Relaxed structures from a DFT study of the aqueous oxidation of the Si-Ge bond of SiF3-GeH3 (a cluster model of SiGe) by H2O2; 3 further explicit waters, multistep oxidation

They can include metastable forms and fragments. Learned potentials proposed many of the starting structures.

The reactants' complex (3 F, 1 Ge, 11 H, 5 O and 1 Si atoms, singlet), relaxed in B3LYP-D4 in a continuum of water:
21
pbc="F F F"
F 0.532 0.024 1.517
Si 0.653 -1.573 1.381
F -0.813 -2.173 1.645
F 1.42 -1.959 2.752
Ge 1.888 -2.409 -0.465
O -0.94 -0.964 -0.775
O -0.552 -0.17 -1.911
O -2.746 0.59 0.391
O -1.245 2.866 0.438
O 1.011 1.772 -0.776
H 2.33 -1.215 -1.319
H 0.99 -3.359 -1.264
H 3.113 -3.155 0.087
H -1.675 -0.418 -0.362
H 0.063 0.502 -1.519
H -3.539 0.766 -0.138
H -2.261 1.455 0.432
H -1.015 3.145 1.337
H -0.398 2.558 0.041
H 1.625 1.414 -0.115
H 1.559 2.302 -1.377

The products' complex (3 F, 1 Ge, 11 H, 5 O and 1 Si atoms, singlet), relaxed in B3LYP-D4 in a continuum of water:
21
pbc="F F F"
F 1.378 -0.195 -2.942
Si 1.07 0.185 -1.374
F -0.579 0.293 -1.734
F 2.754 0.088 -1.058
Ge 1.972 -2.017 0.708
O 0.761 -1.059 -0.298
O -2.724 0.6 0.969
O 1.046 1.791 -0.897
O -1.622 -1.534 0.322
O -1.01 2.629 0.696
H 1.051 -2.983 1.467
H 2.686 -1.033 1.641
H 2.909 -2.738 -0.265
H -0.628 -1.334 0.045
H -2.101 1.374 0.84
H -2.095 -0.62 0.603
H -0.272 2.369 0.09
H -1.6 -2.118 1.101
H 1.901 2.125 -0.585
H -1.414 3.409 0.284
H -3.482 0.77 0.388

An intermediate (3 F, 1 Ge, 11 H, 5 O and 1 Si atoms, singlet), relaxed in B3LYP-D4 in a continuum of water:
21
pbc="F F F"
F -1.223 0.76 3.117
Si -1.234 0.558 1.492
F -1.683 -0.992 1.13
F -2.849 1.067 1.395
Ge -0.648 2.247 -0.12
O 0.505 0.107 1.481
O 0.864 -0.989 2.382
O 1.463 -0.992 -0.639
O -0.418 -2.735 -0.71
O 1.431 0.459 -2.771
H -1.137 3.618 0.399
H 0.853 2.382 -0.448
H -1.394 1.974 -1.445
H 1.128 -0.452 0.162
H 1.368 -0.516 3.068
H 0.772 -1.744 -0.739
H 1.425 -0.406 -1.477
H -0.174 -3.6 -0.341
H -0.989 -2.319 -0.035
H 0.713 0.196 -3.371
H 1.226 1.377 -2.528

An intermediate (3 F, 1 Ge, 11 H, 5 O and 1 Si atoms, singlet), relaxed in B3LYP-D4 in a continuum of water:
21
pbc="F F F"
F -1.489 -0.596 0.847
Si 0.086 -0.331 1.519
F 1.681 -0.203 2.075
F -0.294 -1.342 2.751
Ge -0.306 2.024 1.603
O -2.863 0.917 -0.922
O -1.857 1.062 -1.936
O 0.705 -1.131 0.111
O 3.198 -1.426 -0.381
O -0.554 -1.371 -2.038
H -0.243 2.604 0.17
H -1.707 2.351 2.16
H 0.74 2.78 2.45
H -2.424 0.326 -0.265
H -1.268 1.755 -1.576
H 0.146 -1.274 -0.768
H 1.712 -1.225 -0.067
H 3.331 -1.74 -1.29
H 3.69 -0.59 -0.33
H -1.229 -2.068 -2.012
H -1.053 -0.521 -2.101
